Relaxed surfaces of AgSn4Se8 (R-3m)

Miller indices refer to the conventional cell with roughly a = 7.8 Å, c = 20.3 Å. A slab's termination, or an adsorbate's site, needn't be the most stable one. Unless it was free, the lattice is the bulk crystal's, which may come from another functional.

A (13-44) slab (6 Ag, 48 Se and 24 Sn atoms), relaxed in r2SCAN+rVV10 with the first 33 atoms held:
78
Lattice="11.0523 0 0 -0.422 17.57 0 0 0 26.5289" pbc="T T F"
Ag 5.421 1.835 11.512
Se 8.173 1.798 11.493
Sn 10.947 1.835 11.512
Se 2.668 1.873 11.53
Se 8.003 10.583 11.493
Sn 10.736 10.62 11.512
Se 2.416 10.657 11.53
Se 5.081 16.784 12.349
Se 5.292 7.974 12.4
Sn 8.026 7.998 12.38
Se 10.759 8.022 12.36
Sn 7.815 16.783 12.38
Se 10.548 16.782 12.411
Se 2.582 5.338 13.231
Sn 5.315 5.375 13.249
Se 2.331 14.123 13.23
Sn 5.104 14.16 13.249
Ag 10.63 14.16 13.249
Se 8.048 5.412 13.267
Se 7.878 14.198 13.267
Se 10.924 2.729 14.137
Sn 2.605 2.753 14.117
Se 5.338 2.777 14.097
Sn 2.394 11.538 14.117
Se 5.127 11.537 14.149
Se 10.713 11.539 14.086
Se 8.214 0.093 14.968
Sn 10.947 0.13 14.986
Se 2.627 0.167 15.004
Ag 5.21 8.915 14.986
Se 7.962 8.878 14.968
Sn 10.736 8.915 14.986
Se 2.457 8.953 15.004
Se 4.079 14.187 7.364
Se 7.952 11.736 7.471
Sn 10.53 12.469 7.992
Ag 5.483 12.124 8.147
Se 2.651 12.437 8.088
Se 5.426 9.527 8.552
Se 6.521 16.917 8.712
Se 10.8 9.894 8.9
Sn 7.991 9.693 9.035
Se 2.398 6.748 9.393
Sn 5.023 7.184 9.745
Se 8.248 7.148 9.761
Sn 4.58 15.661 9.796
Ag 10.857 6.793 9.917
Se 8.098 15.708 9.899
Se 0.088 4.08 10.048
Se 2.081 15.86 10.082
Sn 2.295 13.26 10.644
Se 5.252 4.342 10.659
Se 10.623 13.199 10.696
Se 5.129 13.269 10.701
Sn 2.549 4.52 10.75
Se 10.876 6.337 15.732
Sn 7.854 15.052 15.726
Sn 8.079 6.275 15.842
Se 5.041 15.041 15.801
Se 10.503 15.103 15.767
Se 5.348 6.183 15.871
Se 2.51 3.706 16.594
Sn 5.2 12.429 16.606
Se 8.308 3.795 16.659
Sn 5.369 3.547 16.762
Se 2.474 12.423 16.85
Ag 10.931 3.487 17.239
Se 7.637 12.987 17.304
Se 10.912 0.843 17.54
Sn 2.504 9.815 17.469
Se 10.762 9.839 17.514
Sn 2.518 1.093 17.57
Se 5.154 9.975 17.612
Sn -0.123 7.204 18.214
Se 8.199 7.262 18.382
Se 2.31 7.76 18.984
Sn 8.263 4.681 19.285
Se 10.921 4.969 19.536

A (01-15) slab (4 Ag, 32 Se and 16 Sn atoms), relaxed in r2SCAN+rVV10 with the first 17 atoms held:
52
Lattice="7.7402 0 0 3.8701 12.9262 0 0 0 27.8468" pbc="T T F"
Se 3.87 2.41 12.243
Se 7.74 2.427 12.206
Se 5.834 8.916 12.282
Se 9.647 8.916 12.282
Sn 3.87 10.699 13.093
Sn 7.74 10.699 13.093
Se 7.74 6.062 13.943
Se 5.834 12.482 13.903
Se 9.647 12.482 13.903
Se 3.87 6.045 13.98
Ag 3.87 1.339 14.779
Sn 5.805 7.802 14.779
Sn 9.675 7.802 14.779
Se 3.87 9.543 15.614
Se 7.74 9.56 15.577
Se 1.964 3.122 15.654
Se 5.777 3.122 15.654
Se 3.87 4.933 7.267
Se 7.74 4.914 7.346
Ag 7.74 0.113 8.239
Sn 1.969 6.565 8.398
Sn 5.771 6.564 8.397
Se 3.87 8.353 8.597
Se 7.74 8.311 8.779
Se 1.9 1.829 8.858
Se 5.84 1.83 8.857
Sn 3.87 3.597 9.676
Sn 7.74 3.582 9.75
Se 3.87 11.841 10.556
Se 7.74 11.845 10.59
Se 1.92 5.309 10.706
Se 5.82 5.31 10.705
Sn 1.95 0.673 11.414
Sn 5.79 0.673 11.413
Ag 7.74 7.221 11.377
Sn 3.87 4.901 16.464
Sn 7.741 4.913 16.537
Se 3.871 0.219 17.238
Se 7.741 0.245 17.175
Se 5.74 6.7 17.3
Se 9.741 6.7 17.3
Sn 1.931 1.975 18.139
Sn 5.811 1.974 18.139
Ag 3.872 8.558 18.18
Se 3.871 3.7 18.933
Se 7.741 3.664 18.985
Se 5.672 10.106 19.44
Se 9.809 10.106 19.436
Sn 3.871 11.986 19.511
Sn 7.741 11.864 19.591
Se 1.903 0.731 20.527
Se 5.84 0.73 20.527

A (10-11) slab (4 Ag, 32 Se and 16 Sn atoms), relaxed in r2SCAN+rVV10:
52
Lattice="7.7402 0 0 0 13.7499 0 0 0 27.0786" pbc="T T F"
Sn 0 9.347 7.008
Sn 3.87 9.549 7.033
Se 1.981 8.278 8.52
Se 5.759 8.278 8.52
Se 1.186 1.587 8.658
Se 6.554 1.587 8.658
Se 0 11.524 8.657
Se 3.87 4.656 8.824
Se 3.87 11.627 8.795
Se 0 5.189 9.202
Ag 3.87 6.868 10.238
Sn 1.852 3.708 10.308
Sn 5.888 3.708 10.308
Sn 1.916 10.394 10.254
Sn 5.824 10.394 10.254
Ag 0 0.055 10.52
Se 3.87 9.135 11.669
Se 0 9.2 11.717
Se 3.87 2.47 11.803
Se 1.886 12.541 11.909
Se 5.855 12.541 11.909
Se 0 2.492 12.025
Se 1.988 5.82 12.149
Se 5.753 5.82 12.149
Sn 3.87 11.281 13.52
Sn 0 11.356 13.511
Sn 0 4.648 13.559
Sn 3.87 4.573 13.568
Se 1.883 10.108 14.929
Se 5.858 10.108 14.929
Se 3.87 13.436 15.054
Se 1.985 3.388 15.17
Se 5.756 3.388 15.17
Se 0 13.458 15.275
Se 3.87 6.728 15.362
Se 0 6.794 15.41
Ag 3.87 2.124 16.558
Sn 1.954 5.534 16.825
Sn 5.786 5.534 16.825
Ag 0 9.06 16.841
Sn 2.018 12.221 16.771
Sn 5.722 12.221 16.771
Se 3.87 10.739 17.876
Se 0 4.302 18.284
Se 0 11.273 18.254
Se 2.684 0.591 18.42
Se 5.056 0.591 18.42
Se 3.87 4.405 18.422
Se 1.889 7.65 18.559
Se 5.851 7.65 18.559
Sn 0 6.38 20.045
Sn 3.87 6.582 20.071

A (12-35) slab (5 Ag, 40 Se and 20 Sn atoms), relaxed in r2SCAN+rVV10 with the first 27 atoms held:
65
Lattice="7.8894 0 0 3.7969 20.1236 0 0 0 26.6065" pbc="T T F"
Se 6.078 11.473 10.939
Sn 6.139 3.307 11.45
Sn 8.037 13.369 11.45
Se 4.209 5.16 12.009
Se 8.07 5.165 11.992
Se 6.078 15.249 12.017
Se 9.996 15.265 11.96
Sn 6.139 7.029 12.512
Ag 4.092 17.091 12.512
Sn 8.037 17.091 12.512
Se 4.208 8.893 13.032
Se 8.069 8.898 13.015
Se 9.996 18.932 13.007
Se 6.078 18.916 13.064
Sn 4.24 0.689 13.574
Sn 6.139 10.75 13.574
Se 2.282 2.569 14.142
Se 6.199 2.585 14.085
Se 4.209 12.603 14.134
Se 8.07 12.608 14.117
Sn 4.24 4.41 14.637
Ag 8.185 4.41 14.637
Sn 6.139 14.472 14.637
Se 6.199 6.251 15.132
Se 8.069 16.34 15.14
Se 2.282 6.235 15.188
Se 4.208 16.336 15.157
Sn 4.152 18.767 7.195
Se 2.002 0.739 7.336
Se 6.232 0.394 7.792
Ag 4.016 2.253 8.336
Se 2.032 4.182 8.394
Sn 8.184 2.264 8.541
Se 6.082 3.944 8.802
Sn 9.956 16.021 9.34
Sn 8.257 6.016 9.393
Se 2.011 8.098 9.4
Se 3.997 17.914 9.834
Se 6.045 7.948 9.91
Se 8.015 17.871 9.888
Ag 3.97 9.708 10.416
Se 9.875 11.543 10.375
Sn 9.94 19.72 10.399
Sn 8.113 9.641 10.516
Se 4.221 1.465 10.912
Se 8.105 1.449 11.028
Sn 6.056 18.208 15.575
Sn 4.305 8.15 15.694
Se 2.378 9.943 16.116
Se 6.272 9.981 16.116
Se 8.072 20.005 16.161
Sn 2.322 1.798 16.64
Ag 8.076 11.995 16.766
Se 4.503 19.901 16.849
Sn 4.338 11.836 16.918
Se 6.112 13.749 17.219
Se 4.232 3.545 17.3
Se 8.431 3.66 17.442
Sn 2.323 5.598 17.716
Se 10.181 13.152 18.09
Se 4.397 7.173 18.216
Sn 2.567 9.286 18.647
Se 8.718 7.387 18.971
Se 4.76 10.517 19.212
Se 8.942 11.449 19.242

A (12-35) slab (8 Ag, 64 Se and 32 Sn atoms), relaxed in r2SCAN+rVV10 with the first 29 atoms held:
104
Lattice="7.8894 0 0 3.7969 20.1236 0 0 0 32.9809" pbc="T T F"
Se 2.282 2.569 14.142
Se 4.209 12.603 14.134
Se 8.07 12.608 14.117
Sn 4.24 4.41 14.637
Ag 8.185 4.41 14.637
Sn 6.139 14.472 14.637
Se 6.199 6.251 15.132
Se 8.069 16.34 15.14
Se 2.282 6.235 15.188
Se 4.208 16.336 15.157
Sn 4.24 8.131 15.699
Sn 6.139 18.193 15.699
Se 6.199 10.028 16.21
Se 8.07 20.051 16.241
Se 2.282 10.011 16.266
Se 4.209 20.046 16.258
Sn 2.342 1.791 16.762
Sn 4.24 11.853 16.762
Ag 8.185 11.853 16.762
Se 4.272 3.66 17.265
Se 8.3 3.655 17.282
Se 6.199 13.694 17.257
Se 10.171 13.678 17.313
Sn 2.342 5.512 17.824
Sn 4.24 15.574 17.824
Se 6.199 17.47 18.335
Se 4.273 7.37 18.366
Se 8.301 7.365 18.383
Se 10.171 17.454 18.391
Sn 4.119 18.783 7.16
Se 1.961 0.764 7.275
Se 6.197 0.4 7.784
Ag 3.992 2.215 8.325
Se 2.033 4.16 8.413
Sn 8.155 2.262 8.525
Se 6.061 3.946 8.764
Sn 9.976 16.062 9.296
Sn 8.24 5.987 9.363
Se 2.014 8.065 9.439
Se 4.009 17.955 9.797
Se 6.052 7.911 9.915
Se 8.03 17.881 9.88
Ag 4.002 9.632 10.412
Se 9.934 11.467 10.43
Sn 9.941 19.734 10.4
Sn 8.129 9.585 10.59
Se 4.215 1.449 10.928
Se 6.075 11.387 10.924
Se 8.082 1.474 11.015
Sn 6.092 3.35 11.429
Sn 8.188 13.256 11.475
Se 10.058 15.321 11.913
Se 4.181 5.181 11.985
Se 8.04 5.195 11.966
Se 6.101 15.259 12.019
Sn 6.095 7.038 12.5
Ag 4.153 17.104 12.518
Sn 8.048 17.072 12.513
Se 10.013 18.922 13.001
Se 4.186 8.884 13.075
Se 8.072 8.868 13.111
Se 6.104 18.915 13.06
Sn 4.248 0.686 13.597
Sn 6.112 10.749 13.582
Se 6.203 2.611 14.059
Sn 2.365 9.258 18.872
Sn 4.21 19.267 18.886
Ag 8.158 19.26 18.948
Se 6.376 1.099 19.279
Se 2.387 1.008 19.372
Se 4.287 11.129 19.354
Se 8.339 11.096 19.388
Sn 8.385 2.877 19.955
Sn 10.215 13.016 19.967
Se 6.38 4.794 20.334
Se 2.399 4.786 20.459
Se 4.231 14.896 20.486
Se 8.261 14.806 20.625
Sn 8.339 6.621 20.974
Ag 4.372 6.594 21.085
Sn 10.084 16.733 21.134
Se 6.421 8.525 21.392
Se 2.424 8.428 21.467
Se 4.145 18.642 21.547
Se 8.268 18.655 21.589
Sn 6.286 0.431 21.817
Sn 8.457 10.347 22.068
Se 8.29 2.141 22.542
Se 2.513 12.2 22.503
Se 6.516 12.16 22.465
Sn 6.329 4.077 22.857
Se 4.677 2.098 23.038
Ag 4.316 14.221 23.076
Sn 8.456 14.007 23.364
Se 8.251 5.789 23.582
Se 10.208 15.943 23.671
Se 4.588 5.92 23.772
Sn 6.346 7.877 23.942
Se 6.387 15.355 24.461
Se 8.434 9.358 24.591
Sn 6.628 11.48 24.988
Se 4.837 9.628 25.225
Se 8.81 12.693 25.65
Se 5.117 13.663 25.572

A (10-11) slab (2 Ag, 16 Se and 8 Sn atoms), relaxed in r2SCAN+rVV10 with the first 9 atoms held:
26
Lattice="7.7402 0 0 -3.8701 6.875 0 0 0 27.0685" pbc="T T F"
Sn 0 4.527 11.938
Sn 3.87 4.527 11.938
Se 1.964 3.384 13.529
Se 5.777 3.384 13.529
Se 3.87 6.742 13.539
Se 0 6.775 13.563
Ag 3.87 2.179 15.107
Sn -1.935 5.616 15.107
Sn 1.935 5.616 15.107
Se 0 4.143 6.861
Se 3.87 5.183 7.131
Sn -1.946 3.932 8.588
Sn 1.946 3.932 8.588
Ag 0 0.215 8.865
Se 3.87 2.327 9.483
Se 0 2.486 10.063
Se -1.843 5.834 10.367
Se 1.843 5.834 10.367
Se 0 4.402 16.637
Se 1.992 0.944 16.694
Se 5.749 0.944 16.694
Se 3.87 4.444 16.664
Sn 0 6.489 18.25
Sn 3.87 6.537 18.353
Se -1.896 6.121 19.98
Se 1.896 6.121 19.98

A (02-21) slab (4 Ag, 32 Se and 16 Sn atoms), relaxed in r2SCAN+rVV10 with the first 21 atoms held:
52
Lattice="7.7402 0 0 -3.8701 13.194 0 0 0 26.8079" pbc="T T F"
Sn 1.935 3.015 11.35
Sn 5.805 3.015 11.35
Sn 0 9.612 11.35
Sn 3.87 9.612 11.35
Se 0 1.257 12.148
Se 3.87 1.274 12.184
Se -1.964 7.845 12.197
Se 1.964 7.845 12.197
Ag 3.87 6.029 13.002
Se 1.964 4.214 13.806
Se 5.777 4.214 13.806
Se 3.87 10.785 13.819
Se 0 10.802 13.855
Sn 0 2.447 14.653
Sn 3.87 2.447 14.653
Sn -1.935 9.044 14.653
Sn 1.935 9.044 14.653
Se 1.964 0.681 15.5
Se 5.777 0.681 15.5
Se 0 7.304 15.488
Se 3.87 7.286 15.451
Se 1.886 5.137 6.926
Se 5.854 5.137 6.926
Se 0 11.522 6.872
Se 3.87 11.84 7.184
Sn 3.87 3.914 8.072
Sn 0 3.903 8.219
Sn -1.905 10.373 8.224
Sn 1.905 10.373 8.224
Se 3.87 8.521 8.811
Se 1.886 1.946 8.862
Se 5.854 1.946 8.862
Se 0 8.472 8.894
Ag 0 0.095 9.543
Se 3.87 4.815 10.588
Se -1.944 11.456 10.614
Se 1.944 11.456 10.614
Se 0 4.854 10.667
Ag 0 12.055 16.383
Se -1.93 10.307 17.084
Se 1.93 10.307 17.084
Se 0 3.463 17.235
Se 3.87 3.502 17.376
Sn 1.954 1.632 17.935
Sn 5.786 1.632 17.935
Sn 0 8.551 17.853
Sn 3.87 8.335 17.965
Ag 0 5.531 18.572
Se 3.87 0.117 18.951
Se 0 0.467 19.229
Se -1.793 7.27 19.319
Se 1.793 7.27 19.319

A (02-21) slab (4 Ag, 32 Se and 16 Sn atoms), relaxed in r2SCAN+rVV10 with the first 17 atoms held:
52
Lattice="7.7402 0 0 -3.8701 13.194 0 0 0 27.6006" pbc="T T F"
Se 3.87 7.286 12.136
Se 1.964 0.681 12.184
Se 5.777 0.681 12.184
Se 0 7.304 12.172
Ag 0 12.059 12.989
Se 0 3.638 13.843
Se 3.87 3.62 13.806
Se -1.907 10.243 13.794
Se 1.907 10.243 13.794
Sn 1.935 1.88 14.641
Sn 5.805 1.88 14.641
Sn 0 8.477 14.641
Sn 3.87 8.477 14.641
Se 3.87 0.121 15.439
Se 0 0.139 15.475
Se -1.907 6.71 15.488
Se 1.907 6.71 15.488
Se 0 4.454 6.914
Se 3.87 4.684 7.158
Sn 0 9.651 8.003
Sn 3.87 9.782 8.097
Sn 1.9 3.243 8.231
Sn 5.84 3.243 8.231
Se 3.87 1.389 8.833
Se -1.961 7.968 8.838
Se 1.961 7.968 8.838
Se 0 1.336 8.859
Ag 3.87 6.034 9.579
Se 0 10.795 10.473
Se 1.944 4.291 10.635
Se 5.797 4.291 10.635
Se 3.87 10.812 10.594
Sn 0 2.429 11.372
Sn 3.87 2.456 11.383
Sn -1.929 9.044 11.373
Sn 1.929 9.044 11.373
Ag 0 4.943 16.497
Se 3.87 9.68 16.986
Se 1.894 3.07 17.101
Se 5.846 3.07 17.101
Se 0 9.605 17.17
Sn 0 1.251 17.836
Sn 3.87 1.158 17.97
Sn -2.006 7.827 17.995
Sn 2.006 7.827 17.995
Se 3.87 6.038 18.439
Se 0 6.309 18.88
Se -2.09 13.098 19.186
Se 2.09 13.098 19.186
Ag 3.87 11.243 19.432
Se 2.69 9.081 20.399
Se 5.05 9.081 20.399
